Relaxed crystal structures

Ga3AlN4 (Cm), relaxed in r2SCAN:
{"group": "Cm", "cell": {"a": 11.658, "b": 3.167, "c": 5.481, "beta": 118.05}, "sites": [["Ga", "2a", 0, 0, 0], ["Ga", "2a", 0.2486, 0, 0.5816], ["Ga", "2a", 0.4977, 0, 0.496], ["Al", "2a", 0.748, 0, 0.0806], ["N", "2a", 0.1909, 0, 0.1832], ["N", "2a", 0.4378, 0, 0.7711], ["N", "2a", 0.6878, 0, 0.6938], ["N", "2a", 0.9327, 0, 0.2646]]}
